Relaxed surfaces of Fe3CrV4O16 (C2)

Miller indices refer to the conventional cell with roughly a = 10.0 Å, b = 9.1 Å, c = 7.0 Å, beta = 107.4°. A slab's termination, or an adsorbate's site, needn't be the most stable one. Unless it was free, the lattice is the bulk crystal's, which may come from another functional.

A (100) slab with CO added as an adsorbate (1 C, 4 Cr, 12 Fe, 65 O and 16 V atoms), relaxed in r2SCAN with the first 76 atoms held:
98
Lattice="8.9073 0 0 0 13.6538 0 0 0 26.0805" pbc="T T F"
O 5.99 1.373 6.253
O 5.99 8.2 6.253
O 5.989 4.519 6.431
O 5.99 11.346 6.431
Fe 6.121 6.382 6.928
Fe 6.122 13.209 6.928
V 6.081 2.893 7.133
V 6.081 9.72 7.133
O 7.607 2.815 7.903
O 7.684 6.483 7.928
O 7.607 9.642 7.904
O 7.684 13.31 7.928
O 4.857 2.799 8.287
O 4.857 9.626 8.288
O 5.005 6.575 8.38
O 5.005 13.402 8.381
O 3.186 4.796 9.165
O 3.186 11.623 9.165
Fe 8.637 2.911 9.434
O 0.228 4.751 9.354
V 8.402 6.308 9.45
Fe 8.637 9.738 9.435
O 0.228 11.579 9.354
V 8.402 13.135 9.45
Cr 3.464 2.96 9.556
V 3.912 6.276 9.625
Cr 3.464 9.787 9.556
V 3.912 13.103 9.625
O 0.339 1.075 9.692
O 0.339 7.902 9.692
O 3.074 1.047 9.769
O 3.074 7.874 9.769
O 1.769 3.063 10.652
O 7.232 3.07 10.652
O 7.315 6.207 10.709
O 1.769 9.89 10.652
O 7.232 9.897 10.652
O 7.315 13.034 10.709
O 4.532 3.078 11.037
O 4.532 9.905 11.037
O 4.706 6.02 11.074
O 4.706 12.847 11.074
O 1.712 6.045 11.168
O 1.712 12.872 11.168
Fe 1.712 1.119 11.279
Fe 1.712 7.946 11.279
V 6.025 2.928 11.792
V 1.572 4.476 11.788
V 6.025 9.754 11.792
V 1.572 11.303 11.788
Fe 6.165 6.285 12.301
Fe 6.166 13.112 12.301
O 6.165 1.358 12.412
O 6.166 8.185 12.412
O 0.253 1.383 12.507
O 0.078 4.325 12.543
O 0.253 8.21 12.507
O 0.078 11.152 12.544
O 2.861 1.196 12.871
O 2.778 4.333 12.929
O 6.223 4.34 12.929
O 2.861 8.023 12.871
O 2.778 11.16 12.929
O 6.223 11.167 12.929
O 7.528 6.356 13.811
O 7.528 13.183 13.811
O 4.792 6.328 13.888
O 4.793 13.155 13.888
V 8.366 1.128 13.955
Cr 7.918 4.443 14.024
V 8.365 7.954 13.955
Cr 7.918 11.27 14.024
V 3.949 1.095 14.131
Fe 4.183 4.492 14.146
V 3.949 7.922 14.131
Fe 4.183 11.319 14.146
O 4.682 2.65 14.23
O 4.685 9.476 14.23
O 7.639 2.606 14.416
O 7.636 9.416 14.394
O 0.543 0.823 15.207
O 0.545 7.659 15.212
O 0.534 11.395 15.201
O 0.403 4.599 15.296
O 3.232 0.914 15.655
O 3.154 4.583 15.678
O 3.234 7.744 15.656
O 3.247 11.411 15.732
C 6.844 11.512 15.893
V 1.628 4.504 16.449
V 1.681 11.323 16.427
Fe 1.669 1.014 16.649
Fe 1.671 7.839 16.65
O 6.462 11.645 16.941
O 1.548 9.711 17.144
O 1.536 2.876 17.15
O 1.539 6.023 17.331
O 1.525 12.839 17.305

A (100) slab with CO added as an adsorbate (1 C, 4 Cr, 12 Fe, 65 O and 16 V atoms), relaxed in r2SCAN with the first 76 atoms held:
98
Lattice="8.9073 0 0 0 13.6538 0 0 0 26.0805" pbc="T T F"
O 5.99 1.373 6.253
O 5.99 8.2 6.253
O 5.989 4.519 6.431
O 5.99 11.346 6.431
Fe 6.121 6.382 6.928
Fe 6.122 13.209 6.928
V 6.081 2.893 7.133
V 6.081 9.72 7.133
O 7.607 2.815 7.903
O 7.684 6.483 7.928
O 7.607 9.642 7.904
O 7.684 13.31 7.928
O 4.857 2.799 8.287
O 4.857 9.626 8.288
O 5.005 6.575 8.38
O 5.005 13.402 8.381
O 3.186 4.796 9.165
O 3.186 11.623 9.165
Fe 8.637 2.911 9.434
O 0.228 4.751 9.354
V 8.402 6.308 9.45
Fe 8.637 9.738 9.435
O 0.228 11.579 9.354
V 8.402 13.135 9.45
Cr 3.464 2.96 9.556
V 3.912 6.276 9.625
Cr 3.464 9.787 9.556
V 3.912 13.103 9.625
O 0.339 1.075 9.692
O 0.339 7.902 9.692
O 3.074 1.047 9.769
O 3.074 7.874 9.769
O 1.769 3.063 10.652
O 7.232 3.07 10.652
O 7.315 6.207 10.709
O 1.769 9.89 10.652
O 7.232 9.897 10.652
O 7.315 13.034 10.709
O 4.532 3.078 11.037
O 4.532 9.905 11.037
O 4.706 6.02 11.074
O 4.706 12.847 11.074
O 1.712 6.045 11.168
O 1.712 12.872 11.168
Fe 1.712 1.119 11.279
Fe 1.712 7.946 11.279
V 6.025 2.928 11.792
V 1.572 4.476 11.788
V 6.025 9.754 11.792
V 1.572 11.303 11.788
Fe 6.165 6.285 12.301
Fe 6.166 13.112 12.301
O 6.165 1.358 12.412
O 6.166 8.185 12.412
O 0.253 1.383 12.507
O 0.078 4.325 12.543
O 0.253 8.21 12.507
O 0.078 11.152 12.544
O 2.861 1.196 12.871
O 2.778 4.333 12.929
O 6.223 4.34 12.929
O 2.861 8.023 12.871
O 2.778 11.16 12.929
O 6.223 11.167 12.929
O 7.528 6.356 13.811
O 7.528 13.183 13.811
O 4.792 6.328 13.888
O 4.793 13.155 13.888
V 8.366 1.128 13.955
Cr 7.918 4.443 14.024
V 8.365 7.954 13.955
Cr 7.918 11.27 14.024
V 3.949 1.095 14.131
Fe 4.183 4.492 14.146
V 3.949 7.922 14.131
Fe 4.183 11.319 14.146
O 4.683 2.65 14.222
O 4.681 9.474 14.236
O 7.636 2.605 14.415
O 7.639 9.436 14.412
O 0.556 0.829 15.195
O 0.535 7.676 15.229
O 0.417 4.572 15.264
O 0.403 11.475 15.269
O 3.235 0.921 15.655
O 3.173 4.577 15.688
O 3.218 7.74 15.653
O 3.165 11.431 15.68
V 1.628 4.473 16.431
V 1.621 11.373 16.43
Fe 1.669 1.018 16.649
Fe 1.683 7.846 16.687
O 1.485 9.776 17.13
O 1.529 2.862 17.161
O 1.486 5.955 17.325
O 1.528 12.875 17.342
C 2.825 7.908 18.719
O 3.381 7.911 19.693

A (100) slab with CO added as an adsorbate (1 C, 4 Cr, 12 Fe, 65 O and 16 V atoms), relaxed in r2SCAN with the first 76 atoms held:
98
Lattice="8.9073 0 0 0 13.6538 0 0 0 26.0805" pbc="T T F"
O 5.99 1.373 6.253
O 5.99 8.2 6.253
O 5.989 4.519 6.431
O 5.99 11.346 6.431
Fe 6.121 6.382 6.928
Fe 6.122 13.209 6.928
V 6.081 2.893 7.133
V 6.081 9.72 7.133
O 7.607 2.815 7.903
O 7.684 6.483 7.928
O 7.607 9.642 7.904
O 7.684 13.31 7.928
O 4.857 2.799 8.287
O 4.857 9.626 8.288
O 5.005 6.575 8.38
O 5.005 13.402 8.381
O 3.186 4.796 9.165
O 3.186 11.623 9.165
Fe 8.637 2.911 9.434
O 0.228 4.751 9.354
V 8.402 6.308 9.45
Fe 8.637 9.738 9.435
O 0.228 11.579 9.354
V 8.402 13.135 9.45
Cr 3.464 2.96 9.556
V 3.912 6.276 9.625
Cr 3.464 9.787 9.556
V 3.912 13.103 9.625
O 0.339 1.075 9.692
O 0.339 7.902 9.692
O 3.074 1.047 9.769
O 3.074 7.874 9.769
O 1.769 3.063 10.652
O 7.232 3.07 10.652
O 7.315 6.207 10.709
O 1.769 9.89 10.652
O 7.232 9.897 10.652
O 7.315 13.034 10.709
O 4.532 3.078 11.037
O 4.532 9.905 11.037
O 4.706 6.02 11.074
O 4.706 12.847 11.074
O 1.712 6.045 11.168
O 1.712 12.872 11.168
Fe 1.712 1.119 11.279
Fe 1.712 7.946 11.279
V 6.025 2.928 11.792
V 1.572 4.476 11.788
V 6.025 9.754 11.792
V 1.572 11.303 11.788
Fe 6.165 6.285 12.301
Fe 6.166 13.112 12.301
O 6.165 1.358 12.412
O 6.166 8.185 12.412
O 0.253 1.383 12.507
O 0.078 4.325 12.543
O 0.253 8.21 12.507
O 0.078 11.152 12.544
O 2.861 1.196 12.871
O 2.778 4.333 12.929
O 6.223 4.34 12.929
O 2.861 8.023 12.871
O 2.778 11.16 12.929
O 6.223 11.167 12.929
O 7.528 6.356 13.811
O 7.528 13.183 13.811
O 4.792 6.328 13.888
O 4.793 13.155 13.888
V 8.366 1.128 13.955
Cr 7.918 4.443 14.024
V 8.365 7.954 13.955
Cr 7.918 11.27 14.024
V 3.949 1.095 14.131
Fe 4.183 4.492 14.146
V 3.949 7.922 14.131
Fe 4.183 11.319 14.146
O 4.683 2.648 14.225
O 4.682 9.478 14.229
O 7.642 2.599 14.405
O 7.639 9.433 14.416
O 0.549 0.825 15.205
O 0.48 4.585 15.236
O 0.548 7.655 15.204
O 0.403 11.427 15.295
O 3.234 0.92 15.657
O 3.213 4.585 15.715
O 3.234 7.742 15.657
O 3.154 11.412 15.678
O 6.593 4.719 15.998
V 1.656 4.502 16.433
V 1.628 11.332 16.449
Fe 1.669 1.015 16.649
Fe 1.669 7.844 16.65
O 1.537 2.884 17.144
C 6.267 4.92 17.062
O 1.537 9.706 17.151
O 1.525 6.019 17.314
O 1.537 12.852 17.33

A (100) slab with CO added as an adsorbate (1 C, 4 Cr, 12 Fe, 65 O and 16 V atoms), relaxed in r2SCAN with the first 76 atoms held:
98
Lattice="8.9073 0 0 0 13.6538 0 0 0 26.0805" pbc="T T F"
O 5.99 1.373 6.253
O 5.99 8.2 6.253
O 5.989 4.519 6.431
O 5.99 11.346 6.431
Fe 6.121 6.382 6.928
Fe 6.122 13.209 6.928
V 6.081 2.893 7.133
V 6.081 9.72 7.133
O 7.607 2.815 7.903
O 7.684 6.483 7.928
O 7.607 9.642 7.904
O 7.684 13.31 7.928
O 4.857 2.799 8.287
O 4.857 9.626 8.288
O 5.005 6.575 8.38
O 5.005 13.402 8.381
O 3.186 4.796 9.165
O 3.186 11.623 9.165
Fe 8.637 2.911 9.434
O 0.228 4.751 9.354
V 8.402 6.308 9.45
Fe 8.637 9.738 9.435
O 0.228 11.579 9.354
V 8.402 13.135 9.45
Cr 3.464 2.96 9.556
V 3.912 6.276 9.625
Cr 3.464 9.787 9.556
V 3.912 13.103 9.625
O 0.339 1.075 9.692
O 0.339 7.902 9.692
O 3.074 1.047 9.769
O 3.074 7.874 9.769
O 1.769 3.063 10.652
O 7.232 3.07 10.652
O 7.315 6.207 10.709
O 1.769 9.89 10.652
O 7.232 9.897 10.652
O 7.315 13.034 10.709
O 4.532 3.078 11.037
O 4.532 9.905 11.037
O 4.706 6.02 11.074
O 4.706 12.847 11.074
O 1.712 6.045 11.168
O 1.712 12.872 11.168
Fe 1.712 1.119 11.279
Fe 1.712 7.946 11.279
V 6.025 2.928 11.792
V 1.572 4.476 11.788
V 6.025 9.754 11.792
V 1.572 11.303 11.788
Fe 6.165 6.285 12.301
Fe 6.166 13.112 12.301
O 6.165 1.358 12.412
O 6.166 8.185 12.412
O 0.253 1.383 12.507
O 0.078 4.325 12.543
O 0.253 8.21 12.507
O 0.078 11.152 12.544
O 2.861 1.196 12.871
O 2.778 4.333 12.929
O 6.223 4.34 12.929
O 2.861 8.023 12.871
O 2.778 11.16 12.929
O 6.223 11.167 12.929
O 7.528 6.356 13.811
O 7.528 13.183 13.811
O 4.792 6.328 13.888
O 4.793 13.155 13.888
V 8.366 1.128 13.955
Cr 7.918 4.443 14.024
V 8.365 7.954 13.955
Cr 7.918 11.27 14.024
V 3.949 1.095 14.131
Fe 4.183 4.492 14.146
V 3.949 7.922 14.131
Fe 4.183 11.319 14.146
O 4.68 2.629 14.255
O 4.662 9.489 14.272
O 7.655 2.615 14.431
O 7.639 9.428 14.424
O 0.545 0.782 15.192
O 0.572 7.619 15.175
O 0.333 4.574 15.401
O 0.343 11.362 15.369
O 3.285 0.909 15.696
O 3.165 4.677 15.677
O 3.263 7.706 15.663
O 3.029 11.518 15.674
Fe 1.88 13.376 15.896
V 1.625 4.731 16.458
V 1.557 11.031 16.539
Fe 1.696 7.78 16.62
O 1.533 9.47 17.319
O 1.528 6.11 17.46
C 3.375 2.725 17.641
O 2.225 2.991 17.562
O 1.426 12.337 17.566
O 4.484 2.498 17.815

A (100) slab with H2O added as an adsorbate (4 Cr, 12 Fe, 2 H, 65 O and 16 V atoms), relaxed in r2SCAN with the first 76 atoms held:
99
Lattice="8.9073 0 0 0 13.6538 0 0 0 26.0805" pbc="T T F"
O 5.99 1.373 6.253
O 5.99 8.2 6.253
O 5.989 4.519 6.431
O 5.99 11.346 6.431
Fe 6.121 6.382 6.928
Fe 6.122 13.209 6.928
V 6.081 2.893 7.133
V 6.081 9.72 7.133
O 7.607 2.815 7.903
O 7.684 6.483 7.928
O 7.607 9.642 7.904
O 7.684 13.31 7.928
O 4.857 2.799 8.287
O 4.857 9.626 8.288
O 5.005 6.575 8.38
O 5.005 13.402 8.381
O 3.186 4.796 9.165
O 3.186 11.623 9.165
Fe 8.637 2.911 9.434
O 0.228 4.751 9.354
V 8.402 6.308 9.45
Fe 8.637 9.738 9.435
O 0.228 11.579 9.354
V 8.402 13.135 9.45
Cr 3.464 2.96 9.556
V 3.912 6.276 9.625
Cr 3.464 9.787 9.556
V 3.912 13.103 9.625
O 0.339 1.075 9.692
O 0.339 7.902 9.692
O 3.074 1.047 9.769
O 3.074 7.874 9.769
O 1.769 3.063 10.652
O 7.232 3.07 10.652
O 7.315 6.207 10.709
O 1.769 9.89 10.652
O 7.232 9.897 10.652
O 7.315 13.034 10.709
O 4.532 3.078 11.037
O 4.532 9.905 11.037
O 4.706 6.02 11.074
O 4.706 12.847 11.074
O 1.712 6.045 11.168
O 1.712 12.872 11.168
Fe 1.712 1.119 11.279
Fe 1.712 7.946 11.279
V 6.025 2.928 11.792
V 1.572 4.476 11.788
V 6.025 9.754 11.792
V 1.572 11.303 11.788
Fe 6.165 6.285 12.301
Fe 6.166 13.112 12.301
O 6.165 1.358 12.412
O 6.166 8.185 12.412
O 0.253 1.383 12.507
O 0.078 4.325 12.543
O 0.253 8.21 12.507
O 0.078 11.152 12.544
O 2.861 1.196 12.871
O 2.778 4.333 12.929
O 6.223 4.34 12.929
O 2.861 8.023 12.871
O 2.778 11.16 12.929
O 6.223 11.167 12.929
O 7.528 6.356 13.811
O 7.528 13.183 13.811
O 4.792 6.328 13.888
O 4.793 13.155 13.888
V 8.366 1.128 13.955
Cr 7.918 4.443 14.024
V 8.365 7.954 13.955
Cr 7.918 11.27 14.024
V 3.949 1.095 14.131
Fe 4.183 4.492 14.146
V 3.949 7.922 14.131
Fe 4.183 11.319 14.146
O 4.681 2.65 14.228
O 4.677 9.483 14.227
O 7.659 2.604 14.443
O 7.64 9.435 14.409
O 0.602 0.733 15.115
O 0.538 7.696 15.24
O 0.393 11.514 15.267
O 0.341 4.585 15.367
O 3.201 7.792 15.648
O 3.289 0.863 15.666
O 3.124 4.523 15.687
O 3.178 11.517 15.681
V 1.629 11.503 16.414
V 1.6 4.223 16.456
Fe 1.69 0.884 16.578
Fe 1.67 8.299 16.578
O 1.476 2.617 17.066
O 1.495 10.012 17.248
O 1.494 12.891 17.431
O 1.458 5.125 17.876
H 1.436 6.143 18.147
O 1.515 7.483 18.239
H 1.243 8.001 18.999

A (100) slab with H2O added as an adsorbate (4 Cr, 12 Fe, 2 H, 65 O and 16 V atoms), relaxed in r2SCAN with the first 76 atoms held:
99
Lattice="8.9073 0 0 0 13.6538 0 0 0 26.0805" pbc="T T F"
O 5.99 1.373 6.253
O 5.99 8.2 6.253
O 5.989 4.519 6.431
O 5.99 11.346 6.431
Fe 6.121 6.382 6.928
Fe 6.122 13.209 6.928
V 6.081 2.893 7.133
V 6.081 9.72 7.133
O 7.607 2.815 7.903
O 7.684 6.483 7.928
O 7.607 9.642 7.904
O 7.684 13.31 7.928
O 4.857 2.799 8.287
O 4.857 9.626 8.288
O 5.005 6.575 8.38
O 5.005 13.402 8.381
O 3.186 4.796 9.165
O 3.186 11.623 9.165
Fe 8.637 2.911 9.434
O 0.228 4.751 9.354
V 8.402 6.308 9.45
Fe 8.637 9.738 9.435
O 0.228 11.579 9.354
V 8.402 13.135 9.45
Cr 3.464 2.96 9.556
V 3.912 6.276 9.625
Cr 3.464 9.787 9.556
V 3.912 13.103 9.625
O 0.339 1.075 9.692
O 0.339 7.902 9.692
O 3.074 1.047 9.769
O 3.074 7.874 9.769
O 1.769 3.063 10.652
O 7.232 3.07 10.652
O 7.315 6.207 10.709
O 1.769 9.89 10.652
O 7.232 9.897 10.652
O 7.315 13.034 10.709
O 4.532 3.078 11.037
O 4.532 9.905 11.037
O 4.706 6.02 11.074
O 4.706 12.847 11.074
O 1.712 6.045 11.168
O 1.712 12.872 11.168
Fe 1.712 1.119 11.279
Fe 1.712 7.946 11.279
V 6.025 2.928 11.792
V 1.572 4.476 11.788
V 6.025 9.754 11.792
V 1.572 11.303 11.788
Fe 6.165 6.285 12.301
Fe 6.166 13.112 12.301
O 6.165 1.358 12.412
O 6.166 8.185 12.412
O 0.253 1.383 12.507
O 0.078 4.325 12.543
O 0.253 8.21 12.507
O 0.078 11.152 12.544
O 2.861 1.196 12.871
O 2.778 4.333 12.929
O 6.223 4.34 12.929
O 2.861 8.023 12.871
O 2.778 11.16 12.929
O 6.223 11.167 12.929
O 7.528 6.356 13.811
O 7.528 13.183 13.811
O 4.792 6.328 13.888
O 4.793 13.155 13.888
V 8.366 1.128 13.955
Cr 7.918 4.443 14.024
V 8.365 7.954 13.955
Cr 7.918 11.27 14.024
V 3.949 1.095 14.131
Fe 4.183 4.492 14.146
V 3.949 7.922 14.131
Fe 4.183 11.319 14.146
O 4.688 2.655 14.184
O 4.67 9.467 14.273
O 7.633 2.608 14.42
O 7.648 9.424 14.412
O 0.613 0.854 15.134
O 0.433 4.524 15.255
O 0.511 7.63 15.265
O 0.316 11.542 15.342
O 3.283 0.977 15.673
O 3.192 4.49 15.711
O 3.216 7.665 15.651
O 3.139 11.526 15.661
V 1.635 4.323 16.418
V 1.599 11.657 16.473
Fe 1.691 1.105 16.601
Fe 1.698 7.319 16.619
O 1.479 2.83 17.254
O 1.514 13.139 17.399
O 1.471 5.682 17.458
O 1.448 10.472 17.604
H 1.588 9.331 18.109
O 1.751 8.253 18.311
H 1.216 7.912 19.034

A (100) slab (4 Cr, 12 Fe, 64 O and 16 V atoms), relaxed in r2SCAN with the first 76 atoms held:
96
Lattice="8.9073 0 0 0 13.6538 0 0 0 26.0805" pbc="T T F"
O 5.99 1.373 6.253
O 5.99 8.2 6.253
O 5.989 4.519 6.431
O 5.99 11.346 6.431
Fe 6.121 6.382 6.928
Fe 6.122 13.209 6.928
V 6.081 2.893 7.133
V 6.081 9.72 7.133
O 7.607 2.815 7.903
O 7.684 6.483 7.928
O 7.607 9.642 7.904
O 7.684 13.31 7.928
O 4.857 2.799 8.287
O 4.857 9.626 8.288
O 5.005 6.575 8.38
O 5.005 13.402 8.381
O 3.186 4.796 9.165
O 3.186 11.623 9.165
Fe 8.637 2.911 9.434
O 0.228 4.751 9.354
V 8.402 6.308 9.45
Fe 8.637 9.738 9.435
O 0.228 11.579 9.354
V 8.402 13.135 9.45
Cr 3.464 2.96 9.556
V 3.912 6.276 9.625
Cr 3.464 9.787 9.556
V 3.912 13.103 9.625
O 0.339 1.075 9.692
O 0.339 7.902 9.692
O 3.074 1.047 9.769
O 3.074 7.874 9.769
O 1.769 3.063 10.652
O 7.232 3.07 10.652
O 7.315 6.207 10.709
O 1.769 9.89 10.652
O 7.232 9.897 10.652
O 7.315 13.034 10.709
O 4.532 3.078 11.037
O 4.532 9.905 11.037
O 4.706 6.02 11.074
O 4.706 12.847 11.074
O 1.712 6.045 11.168
O 1.712 12.872 11.168
Fe 1.712 1.119 11.279
Fe 1.712 7.946 11.279
V 6.025 2.928 11.792
V 1.572 4.476 11.788
V 6.025 9.754 11.792
V 1.572 11.303 11.788
Fe 6.165 6.285 12.301
Fe 6.166 13.112 12.301
O 6.165 1.358 12.412
O 6.166 8.185 12.412
O 0.253 1.383 12.507
O 0.078 4.325 12.543
O 0.253 8.21 12.507
O 0.078 11.152 12.544
O 2.861 1.196 12.871
O 2.778 4.333 12.929
O 6.223 4.34 12.929
O 2.861 8.023 12.871
O 2.778 11.16 12.929
O 6.223 11.167 12.929
O 7.528 6.356 13.811
O 7.528 13.183 13.811
O 4.792 6.328 13.888
O 4.793 13.155 13.888
V 8.366 1.128 13.955
Cr 7.918 4.443 14.024
V 8.365 7.954 13.955
Cr 7.918 11.27 14.024
V 3.949 1.095 14.131
Fe 4.183 4.492 14.146
V 3.949 7.922 14.131
Fe 4.183 11.319 14.146
O 4.682 2.652 14.226
O 4.682 9.478 14.226
O 7.64 2.607 14.415
O 7.64 9.434 14.415
O 0.551 0.829 15.201
O 0.551 7.655 15.2
O 0.403 4.604 15.294
O 0.403 11.431 15.294
O 3.231 0.921 15.654
O 3.154 4.588 15.677
O 3.231 7.747 15.654
O 3.153 11.414 15.677
V 1.627 4.51 16.448
V 1.627 11.337 16.448
Fe 1.668 1.022 16.652
Fe 1.668 7.848 16.652
O 1.536 2.885 17.151
O 1.535 9.711 17.15
O 1.536 6.03 17.328
O 1.536 12.858 17.328

A (100) slab (4 Cr, 12 Fe, 64 O and 16 V atoms), relaxed in HSE06+D4 with the first 76 atoms held:
96
Lattice="8.9073 0 0 0 13.6538 0 0 0 26.0805" pbc="T T F"
O 5.99 1.373 6.253
O 5.99 8.2 6.253
O 5.989 4.519 6.431
O 5.99 11.346 6.431
Fe 6.121 6.382 6.928
Fe 6.122 13.209 6.928
V 6.081 2.893 7.133
V 6.081 9.72 7.133
O 7.607 2.815 7.903
O 7.684 6.483 7.928
O 7.607 9.642 7.904
O 7.684 13.31 7.928
O 4.857 2.799 8.287
O 4.857 9.626 8.288
O 5.005 6.575 8.38
O 5.005 13.402 8.381
O 3.186 4.796 9.165
O 3.186 11.623 9.165
Fe 8.637 2.911 9.434
O 0.228 4.751 9.354
V 8.402 6.308 9.45
Fe 8.637 9.738 9.435
O 0.228 11.579 9.354
V 8.402 13.135 9.45
Cr 3.464 2.96 9.556
V 3.912 6.276 9.625
Cr 3.464 9.787 9.556
V 3.912 13.103 9.625
O 0.339 1.075 9.692
O 0.339 7.902 9.692
O 3.074 1.047 9.769
O 3.074 7.874 9.769
O 1.769 3.063 10.652
O 7.232 3.07 10.652
O 7.315 6.207 10.709
O 1.769 9.89 10.652
O 7.232 9.897 10.652
O 7.315 13.034 10.709
O 4.532 3.078 11.037
O 4.532 9.905 11.037
O 4.706 6.02 11.074
O 4.706 12.847 11.074
O 1.712 6.045 11.168
O 1.712 12.872 11.168
Fe 1.712 1.119 11.279
Fe 1.712 7.946 11.279
V 6.025 2.928 11.792
V 1.572 4.476 11.788
V 6.025 9.754 11.792
V 1.572 11.303 11.788
Fe 6.165 6.285 12.301
Fe 6.166 13.112 12.301
O 6.165 1.358 12.412
O 6.166 8.185 12.412
O 0.253 1.383 12.507
O 0.078 4.325 12.543
O 0.253 8.21 12.507
O 0.078 11.152 12.544
O 2.861 1.196 12.871
O 2.778 4.333 12.929
O 6.223 4.34 12.929
O 2.861 8.023 12.871
O 2.778 11.16 12.929
O 6.223 11.167 12.929
O 7.528 6.356 13.811
O 7.528 13.183 13.811
O 4.792 6.328 13.888
O 4.793 13.155 13.888
V 8.366 1.128 13.955
Cr 7.918 4.443 14.024
V 8.365 7.954 13.955
Cr 7.918 11.27 14.024
V 3.949 1.095 14.131
Fe 4.183 4.492 14.146
V 3.949 7.922 14.131
Fe 4.183 11.319 14.146
O 4.667 2.639 14.228
O 4.667 9.466 14.228
O 7.652 2.59 14.404
O 7.652 9.417 14.404
O 0.544 0.83 15.18
O 0.544 7.657 15.18
O 0.421 4.594 15.289
O 0.421 11.421 15.289
O 3.23 0.919 15.632
O 3.23 7.747 15.632
O 3.14 4.585 15.671
O 3.139 11.412 15.671
V 1.628 4.506 16.431
V 1.628 11.333 16.431
Fe 1.665 1.024 16.628
Fe 1.665 7.851 16.628
O 1.538 2.892 17.13
O 1.538 9.719 17.13
O 1.534 6.021 17.296
O 1.534 12.848 17.296

A (100) slab with CO added as an adsorbate (1 C, 4 Cr, 12 Fe, 65 O and 16 V atoms), relaxed in HSE06+D4 with the first 76 atoms held:
98
Lattice="8.9073 0 0 0 13.6538 0 0 0 26.0805" pbc="T T F"
O 5.99 1.373 6.253
O 5.99 8.2 6.253
O 5.989 4.519 6.431
O 5.99 11.346 6.431
Fe 6.121 6.382 6.928
Fe 6.122 13.209 6.928
V 6.081 2.893 7.133
V 6.081 9.72 7.133
O 7.607 2.815 7.903
O 7.684 6.483 7.928
O 7.607 9.642 7.904
O 7.684 13.31 7.928
O 4.857 2.799 8.287
O 4.857 9.626 8.288
O 5.005 6.575 8.38
O 5.005 13.402 8.381
O 3.186 4.796 9.165
O 3.186 11.623 9.165
Fe 8.637 2.911 9.434
O 0.228 4.751 9.354
V 8.402 6.308 9.45
Fe 8.637 9.738 9.435
O 0.228 11.579 9.354
V 8.402 13.135 9.45
Cr 3.464 2.96 9.556
V 3.912 6.276 9.625
Cr 3.464 9.787 9.556
V 3.912 13.103 9.625
O 0.339 1.075 9.692
O 0.339 7.902 9.692
O 3.074 1.047 9.769
O 3.074 7.874 9.769
O 1.769 3.063 10.652
O 7.232 3.07 10.652
O 7.315 6.207 10.709
O 1.769 9.89 10.652
O 7.232 9.897 10.652
O 7.315 13.034 10.709
O 4.532 3.078 11.037
O 4.532 9.905 11.037
O 4.706 6.02 11.074
O 4.706 12.847 11.074
O 1.712 6.045 11.168
O 1.712 12.872 11.168
Fe 1.712 1.119 11.279
Fe 1.712 7.946 11.279
V 6.025 2.928 11.792
V 1.572 4.476 11.788
V 6.025 9.754 11.792
V 1.572 11.303 11.788
Fe 6.165 6.285 12.301
Fe 6.166 13.112 12.301
O 6.165 1.358 12.412
O 6.166 8.185 12.412
O 0.253 1.383 12.507
O 0.078 4.325 12.543
O 0.253 8.21 12.507
O 0.078 11.152 12.544
O 2.861 1.196 12.871
O 2.778 4.333 12.929
O 6.223 4.34 12.929
O 2.861 8.023 12.871
O 2.778 11.16 12.929
O 6.223 11.167 12.929
O 7.528 6.356 13.811
O 7.528 13.183 13.811
O 4.792 6.328 13.888
O 4.793 13.155 13.888
V 8.366 1.128 13.955
Cr 7.918 4.443 14.024
V 8.365 7.954 13.955
Cr 7.918 11.27 14.024
V 3.949 1.095 14.131
Fe 4.183 4.492 14.146
V 3.949 7.922 14.131
Fe 4.183 11.319 14.146
O 4.668 2.636 14.233
O 4.671 9.461 14.233
O 7.649 2.588 14.404
O 7.647 9.4 14.388
O 0.535 0.825 15.188
O 0.538 7.66 15.193
O 0.54 11.388 15.209
O 0.422 4.587 15.293
O 3.23 0.912 15.632
O 3.232 7.742 15.633
O 3.14 4.577 15.673
O 3.227 11.406 15.724
C 6.838 11.511 15.929
V 1.629 4.498 16.434
V 1.677 11.319 16.414
Fe 1.665 1.016 16.627
Fe 1.667 7.84 16.628
O 6.444 11.651 16.964
O 1.54 2.882 17.134
O 1.547 9.716 17.128
O 1.537 6.011 17.302
O 1.523 12.831 17.279
